Relaxed structures from a DFT study of the reaction N-SiH2(NEt2)* + H → N-SiH2(NEtCHMe)* + H2 (hydrogen abstraction by a radical; following N-H* + SiH2(NEt2)2 → N-SiH2(NEt2)* + HNEt2; the grafted Si is bonded to one NH of the surface) on β-Si3N4(0001) with 6.0 NH2 and 6.0 NH per nm²

They can include metastable forms and reference structures, such as a clean host or a free molecule. Learned potentials proposed many of the starting structures, and made any amorphous part.

A slab (C4H55N70Si46, net moment 1 μB), relaxed in r2SCAN+rVV10 with the first 60 atoms held:
175
Lattice="13.1581 0 0 -6.5791 11.3953 0 0 0 27.5" pbc="T T F"
H 10.907 0.976 6
H 6.859 1.361 6
H 1.971 1.461 6
H 4.328 4.775 6
H 0.28 5.159 6
H 8.55 5.26 6
H -2.251 8.573 6
H 6.859 8.958 6
H 1.971 9.058 6
H 4.546 1.866 6.36
H -0.657 2.727 6.36
H 9.269 3.005 6.359
H -2.033 5.664 6.36
H 5.922 6.525 6.36
H 2.689 6.803 6.359
H 4.546 9.463 6.36
H -0.657 10.323 6.36
H -3.89 10.602 6.359
N 8.772 0 7.197
Si 10.487 0.212 7.197
Si 7.731 1.379 7.197
Si 1.52 2.207 7.197
N -0.203 2.392 7.197
N 4.609 2.426 7.197
N 8.752 2.779 7.197
N 2.193 3.798 7.197
Si 3.908 4.011 7.197
Si 1.152 5.177 7.197
Si 8.099 6.006 7.197
N -1.97 6.225 7.197
N 6.376 6.191 7.197
N 2.173 6.577 7.197
N -4.386 7.597 7.197
Si -2.672 7.809 7.197
Si 7.731 8.975 7.197
Si 1.52 9.804 7.197
N -0.203 9.989 7.197
N 4.609 10.023 7.197
N -4.406 10.375 7.197
N 4.386 0 8.649
N 10.985 1.02 8.649
N 1.97 1.372 8.649
N 6.783 1.406 8.649
Si 5.059 1.591 8.649
Si -1.152 2.42 8.649
Si 9.251 3.586 8.649
N -2.193 3.799 8.649
N 4.406 4.818 8.649
N 0.203 5.205 8.649
N 8.549 5.171 8.649
Si -1.52 5.389 8.649
Si 5.427 6.218 8.649
Si 2.672 7.384 8.649
N 4.386 7.597 8.649
N -2.173 8.617 8.649
N 1.97 8.969 8.649
N 6.782 9.003 8.649
Si 5.059 9.188 8.649
Si -1.152 10.017 8.649
Si -3.908 11.183 8.649
Si 10.491 0.201 10.101
Si 7.738 1.39 10.103
Si 1.506 2.208 10.102
N -0.219 2.392 10.094
N 4.618 2.413 10.095
N 8.761 2.791 10.094
N 2.192 3.799 10.131
Si 3.914 3.998 10.101
Si 1.158 5.19 10.102
Si 8.085 6.005 10.102
N -1.962 6.211 10.094
N 6.36 6.191 10.095
N 2.18 6.593 10.096
N -4.386 7.596 10.13
Si -2.665 7.797 10.101
Si 7.74 8.986 10.101
Si 1.505 9.803 10.105
N -0.219 9.986 10.095
N 4.616 10.01 10.094
N -4.399 10.389 10.095
N 2.192 11.393 10.132
N 4.385 0.001 11.647
N 10.988 1.004 11.553
N 1.951 1.376 11.556
N 6.798 1.419 11.556
Si 5.079 1.587 11.557
Si -1.164 2.409 11.555
Si 9.243 3.599 11.558
N 10.963 3.798 11.649
N 4.408 4.803 11.555
N 0.214 5.222 11.557
N 8.529 5.173 11.557
Si -1.507 5.385 11.556
Si 5.416 6.206 11.555
Si 2.667 7.401 11.557
N -2.17 8.599 11.556
N 1.947 8.973 11.566
N 6.796 9.013 11.554
Si 5.077 9.184 11.551
Si -1.166 10.006 11.554
Si -3.912 11.199 11.556
N 4.386 7.598 11.652
N -0.156 2.425 12.934
N 4.561 2.456 12.934
N 8.748 2.724 12.939
N -2.024 6.249 12.936
N 6.42 6.216 12.938
N 2.182 6.517 12.943
N -0.162 10.022 12.936
N 4.568 10.059 12.928
N -4.407 10.321 12.937
Si 10.477 0.235 13.019
Si 7.717 1.363 13.031
Si 1.538 2.209 13.019
Si 3.897 4.025 13.017
Si 1.141 5.157 13.019
Si 8.114 6.004 13.021
Si -2.687 7.822 13.017
Si 7.722 8.959 13.019
Si 1.529 9.817 13.028
N 8.775 0 13.192
N 2.193 3.799 13.183
N 8.767 7.595 13.185
H 4.159 1.822 13.623
H 9.497 2.689 13.629
H -0.497 3.099 13.619
H -2.441 5.615 13.618
H 2.961 6.427 13.598
H 6.076 6.888 13.622
H 4.253 9.421 13.649
H -3.653 10.28 13.623
H -0.508 10.701 13.614
H 1.751 7.945 14.344
N 10.928 1.141 14.419
N 6.716 1.285 14.417
N 2.096 1.378 14.428
N 4.332 4.935 14.423
N 0.139 5.095 14.425
N 8.672 5.172 14.429
N -2.237 8.723 14.422
N 6.722 8.895 14.43
H 11.911 1.344 14.531
H -0.535 5.838 14.545
H -1.251 8.919 14.529
N 1.953 8.938 14.459
H 1.784 0.428 14.565
H 6.033 2 14.605
H 8.353 4.224 14.57
H 5.312 5.129 14.567
H 6.103 9.673 14.605
H 7.059 0.825 15.249
H 10.53 0.78 15.275
H 2.034 1.915 15.281
H 3.886 4.627 15.276
H 0.638 4.91 15.284
H 8.621 5.709 15.283
H -2.64 8.381 15.284
H 7.217 8.634 15.272
H 3.965 9.934 15.926
Si 2.593 9.354 15.978
H -0.134 9.818 16.156
H 8.965 1.841 16.409
H 2.645 8.077 16.748
N 1.689 10.575 16.834
C 0.302 10.464 16.908
C 8.628 1.579 17.413
H 7.556 1.778 17.463
C 8.932 0.12 17.736
H 3.43 11.34 17.663
H -1.522 10.621 17.975
H 9.13 2.236 18.127
C -0.452 10.707 18.166
H 6.306 0.302 18.594
H 2.076 11.301 18.776
H -0.199 9.979 18.954

A slab (C4H55N70Si46, net moment 1 μB), relaxed in r2SCAN+rVV10 with the first 60 atoms held:
175
Lattice="13.1581 0 0 -6.5791 11.3953 0 0 0 27.5" pbc="T T F"
H 10.907 0.976 6
H 6.859 1.361 6
H 1.971 1.461 6
H 4.328 4.775 6
H 0.28 5.159 6
H 8.55 5.26 6
H -2.251 8.573 6
H 6.859 8.958 6
H 1.971 9.058 6
H 4.546 1.866 6.36
H -0.657 2.727 6.36
H 9.269 3.005 6.359
H -2.033 5.664 6.36
H 5.922 6.525 6.36
H 2.689 6.803 6.359
H 4.546 9.463 6.36
H -0.657 10.323 6.36
H -3.89 10.602 6.359
N 8.772 0 7.197
Si 10.487 0.212 7.197
Si 7.731 1.379 7.197
Si 1.52 2.207 7.197
N -0.203 2.392 7.197
N 4.609 2.426 7.197
N 8.752 2.779 7.197
N 2.193 3.798 7.197
Si 3.908 4.011 7.197
Si 1.152 5.177 7.197
Si 8.099 6.006 7.197
N -1.97 6.225 7.197
N 6.376 6.191 7.197
N 2.173 6.577 7.197
N -4.386 7.597 7.197
Si -2.672 7.809 7.197
Si 7.731 8.975 7.197
Si 1.52 9.804 7.197
N -0.203 9.989 7.197
N 4.609 10.023 7.197
N -4.406 10.375 7.197
N 4.386 0 8.649
N 10.985 1.02 8.649
N 1.97 1.372 8.649
N 6.783 1.406 8.649
Si 5.059 1.591 8.649
Si -1.152 2.42 8.649
Si 9.251 3.586 8.649
N -2.193 3.799 8.649
N 4.406 4.818 8.649
N 0.203 5.205 8.649
N 8.549 5.171 8.649
Si -1.52 5.389 8.649
Si 5.427 6.218 8.649
Si 2.672 7.384 8.649
N 4.386 7.597 8.649
N -2.173 8.617 8.649
N 1.97 8.969 8.649
N 6.782 9.003 8.649
Si 5.059 9.188 8.649
Si -1.152 10.017 8.649
Si -3.908 11.183 8.649
Si 10.493 0.201 10.102
Si 7.739 1.39 10.102
Si 1.506 2.209 10.102
N -0.219 2.393 10.094
N 4.617 2.413 10.093
N 8.761 2.792 10.095
N 2.193 3.799 10.13
Si 3.915 3.998 10.101
Si 1.159 5.189 10.102
Si 8.086 6.007 10.102
N -1.961 6.212 10.095
N 6.36 6.19 10.095
N 2.182 6.591 10.095
N -4.386 7.597 10.13
Si -2.665 7.797 10.102
Si 7.738 8.987 10.101
Si 1.505 9.803 10.103
N -0.219 9.988 10.093
N 4.616 10.009 10.095
N -4.4 10.389 10.094
N 2.193 11.394 10.131
N 4.382 0.002 11.64
N 10.991 1.002 11.556
N 1.951 1.377 11.556
N 6.795 1.422 11.556
Si 5.076 1.586 11.554
Si -1.163 2.409 11.557
Si 9.247 3.603 11.557
N -2.192 3.799 11.649
N 4.413 4.797 11.557
N 0.218 5.222 11.557
N 8.533 5.176 11.557
Si -1.503 5.386 11.557
Si 5.418 6.203 11.557
Si 2.669 7.399 11.556
N -2.169 8.6 11.556
N 1.946 8.97 11.562
N 6.795 9.017 11.557
Si 5.076 9.183 11.556
Si -1.168 10.008 11.551
Si -3.914 11.201 11.554
N 4.388 7.596 11.653
N -0.156 2.421 12.937
N 4.567 2.446 12.938
N 8.752 2.729 12.939
N 6.426 6.219 12.937
N -2.014 6.253 12.939
N 2.192 6.513 12.943
N -0.165 10.034 12.929
N 4.557 10.051 12.935
N -4.404 10.325 12.936
Si 10.475 0.233 13.022
Si 7.721 1.368 13.022
Si 1.538 2.207 13.021
Si 3.903 4.016 13.02
Si 1.146 5.155 13.019
Si 8.12 6.009 13.021
Si -2.678 7.827 13.022
Si 7.727 8.962 13.018
Si 1.525 9.822 13.017
N 8.771 0.005 13.177
N 2.197 3.796 13.182
N -4.383 7.599 13.185
H 4.159 1.814 13.625
H 9.505 2.686 13.626
H -0.5 3.09 13.625
H -2.423 5.621 13.625
H 2.977 6.414 13.591
H 6.084 6.895 13.62
H 4.172 9.419 13.631
H -3.648 10.284 13.619
H -0.513 10.701 13.617
H 1.809 7.931 14.254
N 10.914 1.13 14.428
N 6.733 1.289 14.437
N 2.099 1.377 14.429
N 4.342 4.921 14.416
N 0.148 5.092 14.427
N 8.679 5.18 14.43
N -2.238 8.727 14.428
N 1.97 8.929 14.426
N 6.726 8.898 14.428
H 1.783 0.429 14.573
H 11.893 1.334 14.565
H 6.071 2.035 14.595
H 8.366 4.23 14.574
H 5.312 5.145 14.575
H -0.514 5.843 14.564
H -1.26 8.93 14.58
H 6.082 9.662 14.577
H 10.481 0.793 15.278
H 7.238 1.055 15.281
H 2.052 1.918 15.281
H 3.854 4.705 15.273
H 0.649 4.883 15.279
H 8.638 5.719 15.283
H -2.689 8.428 15.281
H 7.22 8.67 15.28
H 4.332 8 15.417
Si 1.992 9.346 16.077
H 2.587 10.708 16.193
C 4.089 7.674 16.417
H 5.957 6.717 16.591
H 0.667 9.371 16.764
N 2.894 8.151 16.953
H 0.857 6.3 17.174
C 5.107 6.965 17.229
H 2.424 5.499 17.333
H 4.747 6.024 17.668
C 1.714 6.158 17.836
C 2.362 7.503 18.146
H 5.49 7.565 18.069
H 1.625 8.169 18.599
H 1.37 5.664 18.748
H 3.161 7.375 18.882

A slab (C4H55N70Si46, net moment 1 μB), relaxed in r2SCAN+rVV10 with the first 60 atoms held:
175
Lattice="13.1581 0 0 -6.5791 11.3953 0 0 0 27.5" pbc="T T F"
H 10.907 0.976 6
H 6.859 1.361 6
H 1.971 1.461 6
H 4.328 4.775 6
H 0.28 5.159 6
H 8.55 5.26 6
H -2.251 8.573 6
H 6.859 8.958 6
H 1.971 9.058 6
H 4.546 1.866 6.36
H -0.657 2.727 6.36
H 9.269 3.005 6.359
H -2.033 5.664 6.36
H 5.922 6.525 6.36
H 2.689 6.803 6.359
H 4.546 9.463 6.36
H -0.657 10.323 6.36
H -3.89 10.602 6.359
N 8.772 0 7.197
Si 10.487 0.212 7.197
Si 7.731 1.379 7.197
Si 1.52 2.207 7.197
N -0.203 2.392 7.197
N 4.609 2.426 7.197
N 8.752 2.779 7.197
N 2.193 3.798 7.197
Si 3.908 4.011 7.197
Si 1.152 5.177 7.197
Si 8.099 6.006 7.197
N -1.97 6.225 7.197
N 6.376 6.191 7.197
N 2.173 6.577 7.197
N -4.386 7.597 7.197
Si -2.672 7.809 7.197
Si 7.731 8.975 7.197
Si 1.52 9.804 7.197
N -0.203 9.989 7.197
N 4.609 10.023 7.197
N -4.406 10.375 7.197
N 4.386 0 8.649
N 10.985 1.02 8.649
N 1.97 1.372 8.649
N 6.783 1.406 8.649
Si 5.059 1.591 8.649
Si -1.152 2.42 8.649
Si 9.251 3.586 8.649
N -2.193 3.799 8.649
N 4.406 4.818 8.649
N 0.203 5.205 8.649
N 8.549 5.171 8.649
Si -1.52 5.389 8.649
Si 5.427 6.218 8.649
Si 2.672 7.384 8.649
N 4.386 7.597 8.649
N -2.173 8.617 8.649
N 1.97 8.969 8.649
N 6.782 9.003 8.649
Si 5.059 9.188 8.649
Si -1.152 10.017 8.649
Si -3.908 11.183 8.649
Si 10.492 0.201 10.101
Si 7.739 1.389 10.101
Si 1.506 2.208 10.102
N -0.219 2.393 10.094
N 4.618 2.413 10.095
N 8.76 2.791 10.094
N 2.193 3.799 10.131
Si 3.914 3.999 10.102
Si 1.159 5.189 10.102
Si 8.085 6.006 10.102
N -1.961 6.211 10.095
N 6.36 6.191 10.095
N 2.181 6.592 10.096
N -4.386 7.596 10.13
Si -2.665 7.797 10.101
Si 7.739 8.986 10.101
Si 1.505 9.803 10.104
N -0.219 9.987 10.094
N 4.616 10.01 10.095
N -4.399 10.389 10.094
N 2.193 11.393 10.131
N 4.384 0.001 11.647
N 10.989 1.004 11.552
N 1.954 1.377 11.555
N 6.797 1.416 11.554
Si 5.078 1.587 11.557
Si -1.163 2.409 11.555
Si 9.244 3.6 11.556
N 10.964 3.798 11.649
N 4.41 4.802 11.556
N 0.215 5.221 11.558
N 8.53 5.174 11.556
Si -1.506 5.385 11.557
Si 5.416 6.207 11.556
Si 2.668 7.401 11.557
N -2.17 8.6 11.555
N 1.947 8.971 11.564
N 6.796 9.014 11.555
Si 5.078 9.186 11.554
Si -1.166 10.007 11.554
Si -3.913 11.199 11.556
N 4.387 7.6 11.653
N -0.153 2.422 12.934
N 4.574 2.455 12.94
N 8.745 2.727 12.938
N -2.023 6.25 12.937
N 6.42 6.216 12.939
N 2.187 6.514 12.943
N -0.162 10.027 12.934
N 4.572 10.063 12.933
N -4.408 10.322 12.937
Si 10.478 0.239 13.021
Si 7.72 1.363 13.023
Si 1.54 2.207 13.02
Si 3.902 4.021 13.02
Si 1.145 5.155 13.019
Si 8.114 6.004 13.021
Si -2.689 7.822 13.015
Si 7.721 8.96 13.02
Si 1.53 9.816 13.024
N 8.776 0 13.185
N 2.197 3.797 13.183
N 8.766 7.595 13.184
H 4.181 1.822 13.635
H 9.501 2.683 13.622
H -0.498 3.09 13.622
H -2.44 5.616 13.618
H 2.969 6.42 13.593
H 6.078 6.891 13.622
H -3.655 10.281 13.623
H -0.501 10.709 13.613
H 4.244 9.425 13.651
H 1.789 7.94 14.336
N 10.906 1.162 14.413
N 6.737 1.264 14.432
N 2.099 1.377 14.429
N 4.336 4.932 14.425
N 0.144 5.095 14.426
N 8.675 5.174 14.429
N -2.237 8.729 14.415
N 6.722 8.895 14.432
H -0.527 5.84 14.549
H -1.253 8.94 14.504
N 1.961 8.938 14.451
H 1.781 0.429 14.568
H 11.883 1.362 14.571
H 8.368 4.222 14.569
H 5.315 5.134 14.566
H 6.103 9.674 14.605
H 6.104 2.017 14.655
H 7.221 0.9 15.243
H 10.435 0.889 15.264
H 2.035 1.916 15.282
H 3.896 4.622 15.28
H 0.641 4.902 15.284
H 8.623 5.709 15.284
H -2.624 8.387 15.284
H 7.219 8.637 15.274
Si 2.495 9.427 15.99
H 3.824 10.092 15.991
H -0.229 9.553 16.19
H 2.582 8.176 16.798
N 1.461 10.604 16.759
H -0.575 11.11 16.904
C 0.066 10.227 16.998
H 7.232 1.943 17.204
H 9.64 0.402 17.416
C 8.572 0.258 17.514
C 7.724 1.374 18.01
C -0.153 9.549 18.345
H 0.427 8.627 18.411
H -1.208 9.302 18.483
H 8.342 2.081 18.563
H 6.924 1.043 18.682
H 0.158 10.198 19.164

A slab (C4H55N70Si46, net moment 1 μB), relaxed in r2SCAN+rVV10 with the first 60 atoms held:
175
Lattice="13.1581 0 0 -6.5791 11.3953 0 0 0 27.5" pbc="T T F"
H 10.907 0.976 6
H 6.859 1.361 6
H 1.971 1.461 6
H 4.328 4.775 6
H 0.28 5.159 6
H 8.55 5.26 6
H -2.251 8.573 6
H 6.859 8.958 6
H 1.971 9.058 6
H 4.546 1.866 6.36
H -0.657 2.727 6.36
H 9.269 3.005 6.359
H -2.033 5.664 6.36
H 5.922 6.525 6.36
H 2.689 6.803 6.359
H 4.546 9.463 6.36
H -0.657 10.323 6.36
H -3.89 10.602 6.359
N 8.772 0 7.197
Si 10.487 0.212 7.197
Si 7.731 1.379 7.197
Si 1.52 2.207 7.197
N -0.203 2.392 7.197
N 4.609 2.426 7.197
N 8.752 2.779 7.197
N 2.193 3.798 7.197
Si 3.908 4.011 7.197
Si 1.152 5.177 7.197
Si 8.099 6.006 7.197
N -1.97 6.225 7.197
N 6.376 6.191 7.197
N 2.173 6.577 7.197
N -4.386 7.597 7.197
Si -2.672 7.809 7.197
Si 7.731 8.975 7.197
Si 1.52 9.804 7.197
N -0.203 9.989 7.197
N 4.609 10.023 7.197
N -4.406 10.375 7.197
N 4.386 0 8.649
N 10.985 1.02 8.649
N 1.97 1.372 8.649
N 6.783 1.406 8.649
Si 5.059 1.591 8.649
Si -1.152 2.42 8.649
Si 9.251 3.586 8.649
N -2.193 3.799 8.649
N 4.406 4.818 8.649
N 0.203 5.205 8.649
N 8.549 5.171 8.649
Si -1.52 5.389 8.649
Si 5.427 6.218 8.649
Si 2.672 7.384 8.649
N 4.386 7.597 8.649
N -2.173 8.617 8.649
N 1.97 8.969 8.649
N 6.782 9.003 8.649
Si 5.059 9.188 8.649
Si -1.152 10.017 8.649
Si -3.908 11.183 8.649
Si 10.491 0.201 10.101
Si 7.738 1.39 10.103
Si 1.506 2.208 10.102
N -0.219 2.392 10.094
N 4.619 2.413 10.095
N 8.761 2.791 10.094
N 2.192 3.799 10.131
Si 3.914 3.998 10.101
Si 1.158 5.19 10.102
Si 8.085 6.005 10.102
N -1.962 6.211 10.094
N 6.36 6.191 10.095
N 2.18 6.593 10.096
N -4.386 7.596 10.131
Si -2.665 7.797 10.101
Si 7.74 8.986 10.101
Si 1.505 9.803 10.105
N -0.219 9.987 10.094
N 4.616 10.01 10.093
N -4.399 10.389 10.095
N 2.192 11.393 10.132
Si 5.078 9.184 11.55
N 4.385 0.001 11.647
N 10.988 1.004 11.554
N 1.951 1.376 11.556
N 6.799 1.42 11.557
Si 5.08 1.587 11.557
Si -1.164 2.41 11.555
Si 9.244 3.599 11.558
N 10.963 3.798 11.649
N 4.408 4.803 11.555
N 0.214 5.222 11.557
N 8.529 5.173 11.557
Si -1.507 5.385 11.556
Si 5.415 6.206 11.555
Si 2.667 7.402 11.557
N -2.17 8.599 11.556
N 1.947 8.973 11.566
N 6.796 9.013 11.554
Si -1.166 10.006 11.554
Si -3.912 11.2 11.556
N 4.386 7.598 11.651
N -0.156 2.425 12.935
N 4.561 2.455 12.934
N 8.749 2.724 12.939
N -2.023 6.249 12.937
N 6.419 6.217 12.937
N 2.184 6.516 12.941
N -0.162 10.024 12.935
N 4.567 10.058 12.927
N -4.406 10.322 12.937
Si 10.477 0.234 13.02
Si 7.718 1.364 13.032
Si 1.538 2.209 13.019
Si 3.897 4.024 13.017
Si 1.142 5.157 13.019
Si 8.114 6.004 13.021
Si -2.687 7.823 13.017
Si 7.722 8.96 13.019
Si 1.529 9.818 13.028
N 8.775 0 13.194
N 2.193 3.799 13.183
N 8.767 7.595 13.185
H 4.16 1.822 13.624
H 9.498 2.689 13.631
H -0.498 3.099 13.619
H -2.44 5.615 13.619
H 2.964 6.425 13.595
H 6.076 6.889 13.622
H 4.252 9.418 13.648
H -3.653 10.281 13.623
H -0.508 10.704 13.613
H 1.752 7.94 14.326
N 10.931 1.134 14.423
N 6.717 1.287 14.419
N 2.094 1.378 14.429
N 4.333 4.934 14.422
N 0.143 5.099 14.428
N 8.671 5.173 14.43
N -2.235 8.725 14.422
N 6.721 8.897 14.43
H 11.915 1.34 14.532
H -1.25 8.924 14.524
N 1.951 8.932 14.454
H 1.782 0.428 14.565
H 6.036 2.003 14.609
H 8.352 4.225 14.572
H 5.313 5.129 14.566
H -0.53 5.842 14.55
H 6.102 9.676 14.601
H 7.064 0.83 15.25
H 10.538 0.767 15.278
H 2.03 1.916 15.282
H 3.886 4.63 15.276
H 0.643 4.91 15.286
H 8.617 5.712 15.283
H -2.633 8.382 15.285
H 7.216 8.639 15.273
Si 2.583 9.326 15.982
H 3.959 9.896 15.953
H -0.144 9.797 16.168
H 8.975 1.806 16.437
H 2.617 8.037 16.734
N 1.684 10.543 16.847
C 0.296 10.44 16.92
C 8.641 1.542 17.442
H 7.573 1.754 17.501
H 3.429 11.291 17.68
C 8.933 0.077 17.754
H -1.527 10.606 17.986
H 9.156 2.188 18.157
C -0.457 10.69 18.178
H 6.303 0.286 18.602
H 2.076 11.254 18.792
H -0.209 9.965 18.97

A slab (C4H55N70Si46, net moment 1 μB), relaxed in r2SCAN+rVV10 with the first 60 atoms held:
175
Lattice="13.1581 0 0 -6.5791 11.3953 0 0 0 27.5" pbc="T T F"
H 10.907 0.976 6
H 6.859 1.361 6
H 1.971 1.461 6
H 4.328 4.775 6
H 0.28 5.159 6
H 8.55 5.26 6
H -2.251 8.573 6
H 6.859 8.958 6
H 1.971 9.058 6
H 4.546 1.866 6.36
H -0.657 2.727 6.36
H 9.268 3.005 6.359
H -2.033 5.664 6.36
H 5.922 6.525 6.36
H 2.69 6.803 6.359
H 4.546 9.463 6.36
H -0.657 10.323 6.36
H -3.89 10.602 6.359
N 8.772 0 7.197
Si 10.487 0.212 7.197
Si 7.731 1.378 7.197
Si 1.52 2.207 7.197
N -0.203 2.392 7.197
N 4.609 2.426 7.197
N 8.752 2.779 7.197
N 2.193 3.798 7.197
Si 3.908 4.011 7.197
Si 1.152 5.177 7.197
Si 8.099 6.006 7.197
N -1.97 6.225 7.197
N 6.376 6.19 7.197
N 2.173 6.577 7.197
N -4.386 7.597 7.197
Si -2.672 7.809 7.197
Si 7.731 8.975 7.197
Si 1.52 9.804 7.197
N -0.203 9.989 7.197
N 4.609 10.023 7.197
N -4.406 10.375 7.197
N 4.386 0 8.649
N 10.985 1.02 8.649
N 1.97 1.372 8.649
N 6.782 1.406 8.649
Si 5.059 1.591 8.649
Si -1.152 2.42 8.649
Si 9.251 3.586 8.649
N -2.193 3.798 8.649
N 4.406 4.818 8.649
N 0.203 5.205 8.649
N 8.549 5.171 8.649
Si -1.52 5.39 8.649
Si 5.427 6.218 8.649
Si 2.672 7.384 8.649
N 4.386 7.597 8.649
N -2.173 8.617 8.649
N 1.97 8.969 8.649
N 6.782 9.003 8.649
Si 5.059 9.188 8.649
Si -1.152 10.017 8.649
Si -3.908 11.183 8.649
Si 10.492 0.201 10.101
Si 7.738 1.389 10.102
Si 1.506 2.208 10.102
N -0.219 2.392 10.094
N 4.618 2.413 10.096
N 8.76 2.791 10.094
N 2.193 3.799 10.131
Si 3.914 3.998 10.102
Si 1.158 5.189 10.102
Si 8.085 6.006 10.102
N -1.962 6.211 10.095
N 6.359 6.191 10.095
N 2.181 6.592 10.096
N -4.386 7.596 10.13
Si -2.665 7.797 10.101
Si 7.739 8.986 10.101
Si 1.505 9.803 10.104
N -0.22 9.987 10.095
N 4.616 10.01 10.095
N -4.399 10.389 10.095
N 2.193 11.393 10.132
N 4.384 0.002 11.648
N 10.988 1.004 11.553
N 1.953 1.377 11.556
N 6.797 1.416 11.555
Si 5.078 1.587 11.558
Si -1.163 2.408 11.556
Si 9.245 3.601 11.556
N 10.964 3.798 11.649
N 4.409 4.802 11.556
N 0.215 5.221 11.558
N 8.53 5.174 11.556
Si -1.506 5.384 11.556
Si 5.416 6.206 11.556
Si 2.668 7.401 11.557
N -2.17 8.6 11.556
N 1.947 8.971 11.564
N 6.796 9.014 11.555
Si 5.078 9.186 11.554
Si -1.166 10.007 11.554
Si -3.913 11.199 11.556
N 4.387 7.599 11.654
N -0.154 2.421 12.935
N 4.574 2.455 12.941
N 8.747 2.727 12.938
N -2.023 6.249 12.937
N 6.419 6.216 12.939
N 2.187 6.514 12.942
N -0.162 10.028 12.935
N 4.573 10.063 12.933
N -4.407 10.322 12.938
Si 10.478 0.239 13.022
Si 7.721 1.364 13.023
Si 1.539 2.207 13.021
Si 3.902 4.022 13.02
Si 1.144 5.155 13.019
Si 8.114 6.004 13.021
Si -2.689 7.822 13.015
Si 7.721 8.96 13.02
Si 1.53 9.817 13.024
N 8.776 0 13.186
N 2.197 3.796 13.183
N 8.766 7.595 13.183
H 4.178 1.822 13.635
H 9.503 2.684 13.622
H -0.499 3.089 13.623
H -2.44 5.616 13.618
H 2.969 6.419 13.592
H 6.077 6.889 13.623
H -3.654 10.281 13.624
H -0.502 10.708 13.614
H 4.252 9.426 13.654
H 1.785 7.936 14.325
N 10.905 1.157 14.418
N 6.739 1.271 14.435
N 2.099 1.377 14.43
N 4.333 4.934 14.425
N 0.144 5.096 14.426
N 8.675 5.175 14.429
N -2.236 8.726 14.417
N 1.959 8.933 14.448
N 6.723 8.895 14.433
H -0.527 5.841 14.549
H -1.25 8.928 14.505
H 1.783 0.427 14.567
H 11.881 1.357 14.578
H 6.104 2.025 14.648
H 8.367 4.223 14.57
H 5.312 5.134 14.57
H 6.106 9.676 14.608
H 7.23 0.928 15.25
H 10.433 0.88 15.268
H 2.034 1.914 15.283
H 3.885 4.63 15.278
H 0.641 4.904 15.285
H 8.623 5.712 15.283
H -2.622 8.38 15.284
H 7.219 8.633 15.273
Si 2.519 9.397 15.984
H 3.86 10.041 15.982
H -0.217 9.664 16.103
H 2.596 8.14 16.782
N 1.511 10.591 16.763
H -0.5 11.188 16.906
C 0.095 10.271 16.955
H 7.436 1.962 17.285
H 9.726 0.298 17.479
C 8.653 0.184 17.574
C 7.847 1.324 18.086
H 0.345 8.573 18.278
C -0.186 9.526 18.255
H -1.255 9.326 18.357
H 6.994 1.007 18.694
H 8.474 1.962 18.708
H 0.139 10.11 19.118
